Relaxed surfaces of S4ScLiZn2 (P3m1)

Miller indices refer to the conventional cell with roughly a = 3.7 Å, c = 12.4 Å. A slab's termination, or an adsorbate's site, needn't be the most stable one. Unless it was free, the lattice is the bulk crystal's, which may come from another functional.

A (0001) slab (2 Li, 8 S, 2 Sc and 4 Zn atoms), relaxed in r2SCAN+rVV10 with the first 6 atoms held:
16
Lattice="3.7363 0 0 0 6.4714 0 0 0 27.2385" pbc="T T F"
S 0 2.157 12.318
S 1.868 5.393 12.318
Zn 0 0 13.116
Zn 1.868 3.236 13.116
S 0 0 15.436
S 1.868 3.236 15.436
Li 0 6.468 8.103
S 1.868 1.064 9.106
S 0 4.331 9.077
Zn 0 2.226 9.993
Zn 1.868 5.328 10.022
Sc 1.868 1.049 16.843
Sc 0 4.338 16.82
S 0 2.172 18.307
S 1.868 5.387 18.251
Li 1.868 3.274 19.247

A (11-20) slab (6 Li, 24 S, 6 Sc and 12 Zn atoms), relaxed in r2SCAN+rVV10 with the first 16 atoms held:
48
Lattice="6.4714 0 0 0 12.3385 0 0 0 24.2406" pbc="T T F"
Sc 1.079 1.387 11.186
S 5.393 2.832 11.186
Li 3.236 4.35 11.186
S 1.079 6.003 11.186
Zn 5.393 6.901 11.186
S 5.393 9.218 11.186
Zn 3.236 10.015 11.186
S 3.236 12.336 11.186
Sc 4.314 1.387 13.054
S 2.157 2.832 13.054
Li 0 4.35 13.054
S 4.314 6.003 13.054
Zn 2.157 6.901 13.054
S 2.157 9.218 13.054
Zn 0 10.015 13.054
S 0 12.336 13.054
S 5.472 9.34 7.223
S 3.049 0.065 7.297
S 5.451 2.747 7.434
S 1.151 5.966 7.414
Sc 0.972 1.363 7.715
Li 3.36 4.429 7.743
Zn 5.784 7.177 7.788
Zn 3.498 10.253 7.801
Li 0.024 4.394 9.002
Sc 4.283 1.384 9.195
Zn 6.441 9.935 9.229
S 2.154 2.845 9.294
S 4.359 6.072 9.251
Zn 2.144 6.869 9.254
S 2.158 9.211 9.302
S 6.398 12.277 9.37
S 5.39 2.845 14.946
S 5.393 9.211 14.939
S 3.163 12.277 14.871
Sc 1.048 1.384 15.046
S 1.123 6.072 14.99
Zn 5.38 6.869 14.987
Zn 3.205 9.935 15.012
Li 3.26 4.394 15.238
Zn 0.263 10.253 16.44
Sc 4.208 1.363 16.526
Li 0.124 4.429 16.497
Zn 2.549 7.177 16.452
S 2.216 2.747 16.807
S 4.387 5.966 16.826
S 6.284 0.065 16.943
S 2.236 9.34 17.018

A (0001) slab (1 Li, 4 S, 1 Sc and 2 Zn atoms), relaxed in r2SCAN+rVV10 with the first 4 atoms held:
8
Lattice="3.7363 0 0 -1.8681 3.2357 0 0 0 25.5855" pbc="T T F"
S 0 2.157 10.665
Zn 0 0 11.463
S 0 0 13.783
Sc 1.868 1.079 15.173
S 1.868 1.079 7.493
Zn 0 2.157 8.206
S 0 2.157 16.8
Li 0 0 17.663

A (10-13) slab (5 Li, 20 S, 5 Sc and 10 Zn atoms), relaxed in r2SCAN+rVV10 with the first 16 atoms held:
40
Lattice="3.7363 0 0 1.8681 15.6993 0 0 0 26.8295" pbc="T T F"
S 1.868 7.694 11.428
Sc 3.736 9.454 11.439
Zn 1.868 0.755 11.458
S 1.868 11.256 11.485
Li 3.736 13.116 11.576
S 1.868 15.082 11.75
Zn 3.736 3.87 12.536
S 1.868 2.576 12.891
S 3.736 5.694 13.971
Sc 1.868 7.453 13.983
S 3.736 9.256 14.028
Zn 1.868 14.454 14.001
Li 1.868 11.115 14.119
S 3.736 13.081 14.293
Zn 1.868 1.869 15.079
S 3.736 0.576 15.434
S 1.868 6.538 7.655
Zn 3.736 7.715 7.977
S 3.736 9.819 8.772
S 3.736 13.227 8.874
S 1.868 1.357 9.126
Sc 1.868 11.568 9.065
Li 1.868 14.86 9.275
Zn 3.736 2.597 9.395
Zn 1.868 5.922 9.885
S 3.736 4.631 10.321
S 1.868 3.773 16.379
S 1.868 7.321 16.519
Sc 3.736 5.51 16.579
Li 3.736 9.206 16.731
S 1.868 11.166 16.724
Zn 3.736 12.638 16.67
Zn 1.868 15.503 17.772
S 3.736 14.268 18.186
Zn 1.868 10.118 18.732
Sc 1.868 3.363 18.841
S 3.736 1.781 19.063
S 3.736 5.252 19.079
Li 1.868 7.122 19.157
S 3.736 9.088 19.403

A (10-12) slab (8 Li, 32 S, 8 Sc and 16 Zn atoms), relaxed in r2SCAN+rVV10 with the first 24 atoms held:
64
Lattice="7.4725 0 0 0 13.9326 0 0 0 26.3619" pbc="T T F"
S 1.868 12.934 11.291
S 5.604 12.934 11.291
S 0 6.159 11.392
S 3.736 6.159 11.392
Sc 0 11.153 11.575
Sc 3.736 11.153 11.575
S 1.868 9.421 11.885
S 5.604 9.421 11.885
Zn 1.868 2.604 13.181
Zn 5.604 2.604 13.181
S 0 1.308 13.719
S 3.736 1.308 13.719
Zn 0 5.864 13.672
Zn 3.736 5.864 13.672
Li 1.868 13.276 13.906
Li 5.604 13.276 13.906
S 0 11.431 14.157
S 3.736 11.431 14.157
S 1.868 4.657 14.257
S 5.604 4.657 14.257
Sc 1.868 9.65 14.441
Sc 5.604 9.65 14.441
S 0 7.918 14.75
S 3.736 7.918 14.75
S 3.752 4.236 7.939
S 7.457 4.236 7.939
Zn 1.868 5.376 7.958
Li 1.868 2.514 8.213
Li 5.604 2.55 8.207
S 3.738 0.469 8.362
S 7.471 0.469 8.362
S 5.604 7.519 8.408
S 1.868 7.677 8.458
Zn 3.832 8.827 8.537
Zn 7.377 8.827 8.537
Sc 1.868 12.857 8.837
Sc 5.604 12.853 8.84
S 0.004 11.024 8.914
S 3.732 11.024 8.914
Zn 3.75 4.108 10.206
Zn 7.459 4.108 10.206
Zn 5.604 7.319 10.729
Zn 1.868 7.336 10.818
Li 0.016 1.003 10.921
Li 3.721 1.003 10.921
S 1.868 2.835 10.893
S 5.604 2.827 10.875
Zn 0.152 1.101 16.012
Zn 3.584 1.101 16.012
Zn 1.868 4.51 16.627
Zn 5.604 4.519 16.576
S 1.868 13.644 16.552
Li 0.115 11.841 16.711
Li 3.621 11.841 16.711
S 5.604 13.817 16.779
S 1.868 9.896 17.025
S 5.604 9.915 17.018
S 3.748 3.139 17.249
S 7.461 3.139 17.249
Sc 3.745 8.072 17.196
Sc 7.463 8.072 17.196
Zn 5.604 1.91 17.742
S 1.868 6.497 17.755
S 5.604 6.498 17.754
